Relaxed structures from a DFT study of CH2OH adsorbed on Mo(110) precovered with 2.7 CH2CHCH2 per nm²

They can include metastable forms and reference structures, such as a clean host or a free molecule. Learned potentials proposed many of the starting structures, and made any amorphous part.

A slab (C10H18Mo64O), relaxed in rev-vdW-DF2 with the first 32 atoms held:
93
Lattice="10.9074 0 0 -3.6358 10.2836 0 0 0 22.5" pbc="T T F"
Mo 0 0 6
Mo 2.727 0 6
Mo 5.454 0 6
Mo 8.181 0 6
Mo -0.909 2.571 6
Mo 1.818 2.571 6
Mo 4.545 2.571 6
Mo 7.272 2.571 6
Mo -1.818 5.142 6
Mo 0.909 5.142 6
Mo 3.636 5.142 6
Mo 6.363 5.142 6
Mo -2.727 7.713 6
Mo 0 7.713 6
Mo 2.727 7.713 6
Mo 5.454 7.713 6
Mo 0.909 1.285 8.226
Mo 3.636 1.285 8.226
Mo 6.363 1.285 8.226
Mo 9.089 1.285 8.226
Mo 0 3.856 8.226
Mo 2.727 3.856 8.226
Mo 5.454 3.856 8.226
Mo 8.181 3.856 8.226
Mo -0.909 6.427 8.226
Mo 1.818 6.427 8.226
Mo 4.545 6.427 8.226
Mo 7.272 6.427 8.226
Mo -1.818 8.998 8.226
Mo 0.909 8.998 8.226
Mo 3.636 8.998 8.226
Mo 6.363 8.998 8.226
Mo 7.288 2.574 10.444
Mo 3.628 5.131 10.438
Mo 5.465 7.723 10.449
Mo 2.729 0.001 10.476
Mo 8.163 0.01 10.475
Mo -0.896 2.558 10.48
Mo 1.821 2.577 10.467
Mo 4.569 2.554 10.481
Mo -1.808 5.119 10.46
Mo 0.889 5.16 10.48
Mo 6.346 5.151 10.476
Mo -2.696 7.705 10.485
Mo 0.016 7.724 10.451
Mo 2.744 7.691 10.479
Mo -3.621 10.278 10.469
Mo 1.812 10.273 10.465
Mo 3.573 1.306 12.621
Mo 9.152 1.304 12.646
Mo 2.761 3.831 12.579
Mo 5.441 3.812 12.631
Mo 8.22 3.864 12.588
Mo 7.276 6.386 12.581
Mo 1.853 6.464 12.642
Mo 6.364 8.904 12.628
Mo 0.986 8.999 12.609
Mo 3.658 9.008 12.591
Mo 0.885 1.208 12.659
Mo 0.044 3.826 12.652
Mo -0.836 6.426 12.735
Mo -1.877 8.958 12.658
Mo 6.43 1.292 12.755
Mo 4.575 6.365 12.75
C 4.838 0.613 14.415
C 8.511 5.678 14.398
C 4.69 8.072 14.429
C -0.284 1.735 14.514
H 3.863 1.193 14.648
C 6.161 2.743 14.601
C 3.144 6.091 14.589
H 7.533 6.232 14.645
C -1.115 7.828 14.598
H 5.191 3.333 14.719
H 2.259 6.795 14.741
H -2.094 8.397 14.739
H 3.808 8.772 14.661
H 9.538 1.545 14.772
H 8.46 4.656 14.833
C 6.026 1.323 14.905
O -0.117 3.202 14.851
C -1.213 6.4 14.882
C 4.438 6.7 14.897
H 5.612 8.513 14.875
H 1.116 9.887 14.87
H 6.983 3.221 15.147
H 2.977 5.133 15.104
H -0.295 8.318 15.137
H 0.809 3.298 15.161
H 0.273 1.157 15.275
H 6.679 0.854 15.644
H -0.543 5.926 15.603
H 5.107 6.237 15.626

A slab (C10H18Mo64O), relaxed in rev-vdW-DF2 with the first 32 atoms held:
93
Lattice="10.9074 0 0 -3.6358 10.2836 0 0 0 22.5" pbc="T T F"
Mo 0 0 6
Mo 2.727 0 6
Mo 5.454 0 6
Mo 8.181 0 6
Mo -0.909 2.571 6
Mo 1.818 2.571 6
Mo 4.545 2.571 6
Mo 7.272 2.571 6
Mo -1.818 5.142 6
Mo 0.909 5.142 6
Mo 3.636 5.142 6
Mo 6.363 5.142 6
Mo -2.727 7.713 6
Mo 0 7.713 6
Mo 2.727 7.713 6
Mo 5.454 7.713 6
Mo 0.909 1.285 8.226
Mo 3.636 1.285 8.226
Mo 6.363 1.285 8.226
Mo 9.089 1.285 8.226
Mo 0 3.856 8.226
Mo 2.727 3.856 8.226
Mo 5.454 3.856 8.226
Mo 8.181 3.856 8.226
Mo -0.909 6.427 8.226
Mo 1.818 6.427 8.226
Mo 4.545 6.427 8.226
Mo 7.272 6.427 8.226
Mo -1.818 8.998 8.226
Mo 0.909 8.998 8.226
Mo 3.636 8.998 8.226
Mo 6.363 8.998 8.226
Mo 2.741 0.013 10.449
Mo 8.174 0.023 10.449
Mo -3.628 10.269 10.449
Mo 1.823 10.28 10.436
Mo 1.8 2.57 10.476
Mo 4.527 2.583 10.499
Mo 7.253 2.576 10.474
Mo 9.976 2.579 10.483
Mo 0.912 5.128 10.465
Mo 3.629 5.137 10.464
Mo 6.365 5.125 10.467
Mo 9.084 5.136 10.451
Mo 0.002 7.721 10.461
Mo 2.735 7.718 10.483
Mo 5.46 7.723 10.462
Mo 8.184 7.698 10.453
Mo 0.927 1.308 12.622
Mo 3.686 1.251 12.59
Mo 6.385 1.27 12.634
Mo 9.135 1.256 12.594
Mo -0.819 6.424 12.603
Mo 1.853 6.448 12.642
Mo 4.578 6.489 12.63
Mo 7.289 6.482 12.615
Mo 0.875 9.02 12.617
Mo 3.609 8.975 12.631
Mo 6.347 9.063 12.58
Mo -0.057 3.939 12.667
Mo 5.401 3.967 12.664
Mo -1.837 8.999 12.688
Mo 2.677 3.82 12.787
Mo 8.142 3.852 12.766
C 2.418 2.021 14.373
C 7.852 2.064 14.371
C 7.653 8.192 14.383
C 3.774 7.473 14.483
C -0.764 8.014 14.459
H 1.426 1.468 14.602
H 6.852 1.538 14.623
C 6.758 4.255 14.634
H 7.545 7.085 14.639
H 0.249 3.429 14.722
H 5.761 3.705 14.727
C 1.171 4.098 14.658
H -0.825 6.892 14.667
H 3.594 8.565 14.734
H 3.245 1.389 14.793
H 8.673 1.413 14.778
H 6.781 8.745 14.816
C -1.97 8.756 14.824
C 2.389 3.372 14.938
C 7.901 3.421 14.914
O 2.472 6.825 14.854
H 0.177 8.395 14.91
H 2.717 5.922 15.149
H 0.989 5.026 15.21
H 6.705 5.205 15.174
H 4.524 7.165 15.239
H -1.938 9.581 15.541
H 8.661 3.708 15.644
H 3.081 3.656 15.737

A slab (C10H18Mo64O), relaxed in rev-vdW-DF2 with the first 32 atoms held:
93
Lattice="10.9074 0 0 -3.6358 10.2836 0 0 0 22.5" pbc="T T F"
Mo 0 0 6
Mo 2.727 0 6
Mo 5.454 0 6
Mo 8.181 0 6
Mo -0.909 2.571 6
Mo 1.818 2.571 6
Mo 4.545 2.571 6
Mo 7.272 2.571 6
Mo -1.818 5.142 6
Mo 0.909 5.142 6
Mo 3.636 5.142 6
Mo 6.363 5.142 6
Mo -2.727 7.713 6
Mo 0 7.713 6
Mo 2.727 7.713 6
Mo 5.454 7.713 6
Mo 0.909 1.285 8.226
Mo 3.636 1.285 8.226
Mo 6.363 1.285 8.226
Mo 9.089 1.285 8.226
Mo 0 3.856 8.226
Mo 2.727 3.856 8.226
Mo 5.454 3.856 8.226
Mo 8.181 3.856 8.226
Mo -0.909 6.427 8.226
Mo 1.818 6.427 8.226
Mo 4.545 6.427 8.226
Mo 7.272 6.427 8.226
Mo -1.818 8.998 8.226
Mo 0.909 8.998 8.226
Mo 3.636 8.998 8.226
Mo 6.363 8.998 8.226
Mo 1.822 2.559 10.441
Mo 4.555 2.572 10.443
Mo 2.734 0.005 10.479
Mo 5.45 -0.001 10.488
Mo 7.269 2.549 10.459
Mo 9.989 2.574 10.456
Mo -1.809 5.144 10.492
Mo 0.913 5.141 10.464
Mo 3.633 5.122 10.451
Mo 6.361 5.151 10.463
Mo -2.705 7.707 10.451
Mo -0.016 7.734 10.472
Mo 2.724 7.701 10.459
Mo 5.463 7.719 10.45
Mo -3.635 10.279 10.489
Mo 4.532 10.276 10.475
Mo 0.868 1.348 12.585
Mo 3.635 1.329 12.633
Mo 0.003 3.78 12.64
Mo 2.72 3.906 12.629
Mo 5.556 3.854 12.613
Mo 8.256 3.874 12.625
Mo -0.961 6.433 12.64
Mo 7.237 6.442 12.619
Mo 1.794 6.456 12.576
Mo 6.407 8.933 12.585
Mo 3.635 9.001 12.632
Mo 6.315 1.374 12.67
Mo 4.529 6.414 12.692
Mo 0.968 8.954 12.671
Mo 9.032 1.197 12.767
Mo -1.762 9.048 12.77
C 2.138 0.619 14.367
C 3.099 5.566 14.358
C 5.133 9.709 14.371
C -1.167 4.274 14.486
C 5.583 5.427 14.478
H 3.132 1.164 14.615
H 2.969 4.455 14.639
H 4.131 9.181 14.613
C 7.634 1.578 14.657
H 8.645 4.149 14.724
H 5.533 4.305 14.683
C -0.368 8.746 14.661
H 0.611 9.324 14.741
H 6.662 1.001 14.769
H 1.312 1.271 14.763
H 2.223 6.136 14.774
C 4.362 6.15 14.826
H 5.953 9.052 14.771
C 8.807 0.779 14.918
O -0.95 5.706 14.863
H 6.509 5.826 14.942
C -1.527 9.555 14.919
H 0.013 5.773 15.039
H 7.56 2.531 15.188
H -0.661 3.638 15.239
H -0.314 7.813 15.218
H 4.365 6.964 15.557
H -2.29 9.252 15.64
H 9.562 1.071 15.653

A slab (C10H18Mo64O), relaxed in rev-vdW-DF2 with the first 32 atoms held:
93
Lattice="10.9074 0 0 -3.6358 10.2836 0 0 0 22.5" pbc="T T F"
Mo 0 0 6
Mo 2.727 0 6
Mo 5.454 0 6
Mo 8.181 0 6
Mo -0.909 2.571 6
Mo 1.818 2.571 6
Mo 4.545 2.571 6
Mo 7.272 2.571 6
Mo -1.818 5.142 6
Mo 0.909 5.142 6
Mo 3.636 5.142 6
Mo 6.363 5.142 6
Mo -2.727 7.713 6
Mo 0 7.713 6
Mo 2.727 7.713 6
Mo 5.454 7.713 6
Mo 0.909 1.285 8.226
Mo 3.636 1.285 8.226
Mo 6.363 1.285 8.226
Mo 9.089 1.285 8.226
Mo 0 3.856 8.226
Mo 2.727 3.856 8.226
Mo 5.454 3.856 8.226
Mo 8.181 3.856 8.226
Mo -0.909 6.427 8.226
Mo 1.818 6.427 8.226
Mo 4.545 6.427 8.226
Mo 7.272 6.427 8.226
Mo -1.818 8.998 8.226
Mo 0.909 8.998 8.226
Mo 3.636 8.998 8.226
Mo 6.363 8.998 8.226
Mo 8.167 0.018 10.429
Mo 0.903 5.145 10.439
Mo 6.376 5.131 10.424
Mo -0.903 10.26 10.432
Mo -0.912 2.585 10.469
Mo 1.815 2.575 10.474
Mo 4.537 2.573 10.452
Mo 7.285 2.571 10.48
Mo -1.819 5.143 10.49
Mo 3.632 5.144 10.474
Mo -2.722 7.704 10.478
Mo -0.019 7.715 10.487
Mo 2.716 7.716 10.453
Mo 5.449 7.719 10.471
Mo -3.632 10.282 10.486
Mo 1.825 10.279 10.484
Mo 0.961 1.258 12.59
Mo 3.611 1.331 12.63
Mo 6.389 1.259 12.607
Mo 5.411 3.837 12.634
Mo -0.006 3.851 12.625
Mo 8.059 3.88 12.645
Mo 4.578 6.388 12.581
Mo 7.254 6.424 12.646
Mo 1.85 6.451 12.615
Mo 6.327 9.012 12.583
Mo 0.881 9.125 12.615
Mo 9.136 1.308 12.734
Mo 2.719 3.857 12.661
Mo -0.816 6.405 12.662
Mo 3.664 8.966 12.72
Mo -1.836 8.96 12.788
C -0.248 2.211 14.359
C 3.952 2.962 14.394
C 3.295 7.292 14.364
C 7.448 8.076 14.394
C 2.398 9.613 14.53
C 8.203 2.401 14.572
H -0.121 3.333 14.62
H 2.27 6.825 14.629
H 7.271 6.959 14.641
H 8.313 3.526 14.721
H -1.247 6.617 14.748
C -1.038 7.733 14.656
H 1.351 9.241 14.717
H 0.653 1.686 14.777
H 3.858 1.914 14.79
H 4.9 3.371 14.832
H 4.097 6.618 14.777
H 6.572 8.634 14.809
C 9.407 1.653 14.876
C -2.187 8.559 14.93
C 3.46 8.667 14.857
H 6.115 0.317 15.015
O 2.794 3.701 14.968
H 7.288 2.072 15.083
H -0.121 7.979 15.198
H 3.116 4.575 15.27
H 9.415 0.844 15.612
H 4.23 8.905 15.595
H -2.157 9.362 15.67

A slab (C10H18Mo64O), relaxed in rev-vdW-DF2 with the first 32 atoms held:
93
Lattice="10.9074 0 0 -3.6358 10.2836 0 0 0 22.5" pbc="T T F"
Mo 0 0 6
Mo 2.727 0 6
Mo 5.454 0 6
Mo 8.181 0 6
Mo -0.909 2.571 6
Mo 1.818 2.571 6
Mo 4.545 2.571 6
Mo 7.272 2.571 6
Mo -1.818 5.142 6
Mo 0.909 5.142 6
Mo 3.636 5.142 6
Mo 6.363 5.142 6
Mo -2.727 7.713 6
Mo 0 7.713 6
Mo 2.727 7.713 6
Mo 5.454 7.713 6
Mo 0.909 1.285 8.226
Mo 3.636 1.285 8.226
Mo 6.363 1.285 8.226
Mo 9.089 1.285 8.226
Mo 0 3.856 8.226
Mo 2.727 3.856 8.226
Mo 5.454 3.856 8.226
Mo 8.181 3.856 8.226
Mo -0.909 6.427 8.226
Mo 1.818 6.427 8.226
Mo 4.545 6.427 8.226
Mo 7.272 6.427 8.226
Mo -1.818 8.998 8.226
Mo 0.909 8.998 8.226
Mo 3.636 8.998 8.226
Mo 6.363 8.998 8.226
Mo 8.192 0.009 10.44
Mo 7.278 2.574 10.449
Mo 9.994 2.551 10.446
Mo 6.354 5.133 10.434
Mo -0.895 10.277 10.443
Mo 1.806 2.579 10.494
Mo 4.544 2.571 10.464
Mo -1.814 5.146 10.504
Mo 3.634 5.13 10.47
Mo 0.932 5.151 10.451
Mo -2.707 7.719 10.465
Mo 0.004 7.709 10.475
Mo 2.729 7.691 10.476
Mo 5.449 7.708 10.505
Mo -3.62 10.277 10.462
Mo 1.837 10.27 10.489
Mo 6.373 1.226 12.616
Mo 0.959 1.252 12.579
Mo 3.639 1.258 12.628
Mo 9.172 1.295 12.609
Mo 5.478 3.78 12.61
Mo 8.127 3.844 12.606
Mo -0.879 6.366 12.624
Mo 1.912 6.436 12.615
Mo 4.617 6.44 12.648
Mo -1.818 8.93 12.649
Mo 0.847 9.018 12.613
Mo 6.365 9.048 12.597
Mo 0.035 3.842 12.708
Mo 2.778 3.834 12.68
Mo 7.287 6.37 12.784
Mo 3.683 9.001 12.769
C 3.993 3.04 14.42
C 9.403 3.109 14.38
C 7.489 8.152 14.388
C 2.084 8.315 14.412
C 7.026 0.168 14.61
C -0.126 5.204 14.603
H 1.105 8.885 14.645
H 6.625 8.876 14.637
H 6.051 0.748 14.705
H 8.445 3.687 14.659
C 5.889 6.241 14.666
H 9.324 2.079 14.804
H 5.016 3.337 14.782
H -1.056 5.821 14.766
H 5.05 6.984 14.781
H -2.482 8.594 14.818
H 3.82 2.026 14.856
C -0.282 3.776 14.854
H 3.27 4.828 14.907
C 7.217 6.8 14.909
H 2.001 7.301 14.863
C 3.263 9.034 14.914
O 2.96 3.893 15.023
H 0.732 5.639 15.129
H 7.835 0.656 15.164
H 5.708 5.317 15.227
H 0.403 3.26 15.53
H 7.872 6.359 15.663
H 3.901 8.58 15.676
